Relaxed point defects in NaMgP (P4/nmm)

Each is one defect in a periodic cell, named by the atoms that it adds and removes. Nearby atoms may have rearranged, and its site needn't be the most stable one. Unless it was free, the lattice is the bulk crystal's, which may come from another functional.

One Mg vacancy (Mg19Na20P20, net moment 2 μB), relaxed in r2SCAN:
59
Lattice="4.3015 8.603 -6.8981 8.603 17.2061 0 4.3015 -12.9046 13.7963" pbc="T T T"
Na 5.594 9.686 -4.403
Na 9.614 18.288 -4.379
Na 7.535 11.894 -2.519
Na 11.837 20.215 -2.495
P 5.377 9.682 -1.456
P 9.595 18.283 -1.51
P 5.377 5.363 -1.442
P 9.679 13.994 -1.442
Mg 5.309 3.153 0.005
Mg 3.228 5.387 -0.015
Mg 7.499 5.356 0.024
Mg 5.373 7.53 -0.004
Mg 7.528 9.678 0
Mg 9.682 11.826 -0.004
Mg 7.556 14.001 0.024
Mg 11.827 13.97 -0.015
Mg 9.747 16.203 0.005
P 11.836 11.81 1.44
P 7.514 3.214 1.452
P 3.228 3.31 1.51
P 7.524 7.528 1.456
P 7.531 11.829 1.456
P 11.828 16.047 1.51
Na 5.16 1.068 2.495
Na 9.743 9.672 2.519
Na 13.978 13.993 2.548
Na 5.403 5.385 2.57
Na 9.635 5.405 2.578
Na 9.653 13.972 2.57
Na 7.52 -1.05 4.328
Na 7.499 3.182 4.32
Na 11.837 7.502 4.328
Na 3.219 -1.14 4.379
Na 7.52 7.744 4.403
Na 11.816 11.828 4.35
P 5.376 1.072 5.442
P 9.691 1.062 5.446
P 9.666 5.391 5.446
P 9.762 9.677 5.388
P 5.358 -3.233 5.458
P 13.999 9.685 5.458
Mg 5.377 -5.377 6.921
Mg 7.518 -3.224 6.913
Mg 5.374 -1.079 6.902
Mg 9.751 -1.144 6.893
Mg 7.549 1.047 6.874
Mg 9.678 3.226 6.875
Mg 11.808 5.405 6.874
Mg 13.983 7.531 6.902
Mg 9.606 7.596 6.893
Mg 11.839 9.676 6.913
P 7.541 -5.364 8.35
P 7.542 -1.075 8.34
P 11.822 3.245 8.338
P 11.815 7.528 8.34
Na 9.68 1.062 9.446
Na 5.421 -7.556 9.476
Na 7.556 -5.333 11.219
Na 11.842 3.228 11.249
